Relaxed surfaces of LiMn2GeMgAs (P4/nmm)

Miller indices refer to the conventional cell with roughly a = 4.1 Å, c = 12.7 Å. A slab's termination, or an adsorbate's site, needn't be the most stable one. Unless it was free, the lattice is the bulk crystal's, which may come from another functional.

A (001) slab (8 As, 8 Ge, 8 Li, 8 Mg and 16 Mn atoms), relaxed in r2SCAN:
48
Lattice="4.0974 0 0 0 8.1948 0 0 0 39.8092" pbc="T T F"
Li 1.024 1.038 7.504
Li 3.073 5.136 8.247
As 1.024 3.152 8.749
As 1.024 7.119 8.749
Mn 1.024 1.037 10.278
Mn 3.073 3.066 10.264
Mn 1.024 5.135 10.308
Mn 3.073 7.202 10.264
Ge 3.073 1.036 11.853
Ge 3.073 5.133 11.85
Mg 1.024 3.074 12.506
Mg 1.024 7.188 12.506
Mg 3.073 1.028 14.56
Mg 3.073 5.125 14.562
Ge 1.024 3.075 15.214
Ge 1.024 7.171 15.214
Mn 1.024 1.025 16.794
Mn 3.073 3.073 16.794
Mn 1.024 5.122 16.794
Mn 3.073 7.17 16.794
As 3.073 1.024 18.289
As 3.073 5.121 18.289
Li 1.024 1.025 19.905
Li 3.073 3.072 19.905
Li 1.024 5.122 19.905
Li 3.073 7.17 19.905
As 1.024 3.074 21.52
As 1.024 7.171 21.52
Mn 1.024 1.025 23.015
Mn 3.073 3.073 23.016
Mn 1.024 5.122 23.015
Mn 3.073 7.17 23.015
Ge 3.073 1.022 24.596
Ge 3.073 5.121 24.595
Mg 1.024 3.069 25.249
Mg 1.024 7.167 25.248
Mg 3.073 1.023 27.303
Mg 3.073 5.104 27.303
Ge 1.024 3.062 27.957
Ge 1.024 7.159 27.959
Mn 1.024 1.031 29.545
Mn 3.073 3.06 29.531
Mn 1.024 5.09 29.545
Mn 3.073 7.158 29.501
As 3.073 0.946 31.06
As 3.073 5.174 31.06
Li 1.024 7.157 31.562
Li 3.073 3.06 32.305

A (001) slab (4 As, 4 Ge, 4 Li, 4 Mg and 8 Mn atoms), relaxed in r2SCAN:
24
Lattice="4.0974 0 0 0 4.0974 0 0 0 37.766" pbc="T T F"
Mg 3.073 3.073 7.291
Ge 1.024 1.024 7.737
Mn 3.073 1.024 9.396
Mn 1.024 3.073 9.395
As 3.073 3.073 10.898
Li 3.073 1.024 12.506
Li 1.024 3.073 12.506
As 1.024 1.024 14.127
Mn 3.073 1.024 15.62
Mn 1.024 3.073 15.62
Ge 3.073 3.073 17.199
Mg 1.024 1.024 17.861
Mg 3.073 3.073 19.905
Ge 1.024 1.024 20.567
Mn 3.073 1.024 22.146
Mn 1.024 3.073 22.146
As 3.073 3.073 23.639
Li 3.073 1.024 25.26
Li 1.024 3.073 25.26
As 1.024 1.024 26.868
Mn 3.073 1.024 28.37
Mn 1.024 3.073 28.371
Ge 3.073 3.073 30.029
Mg 1.024 1.024 30.475
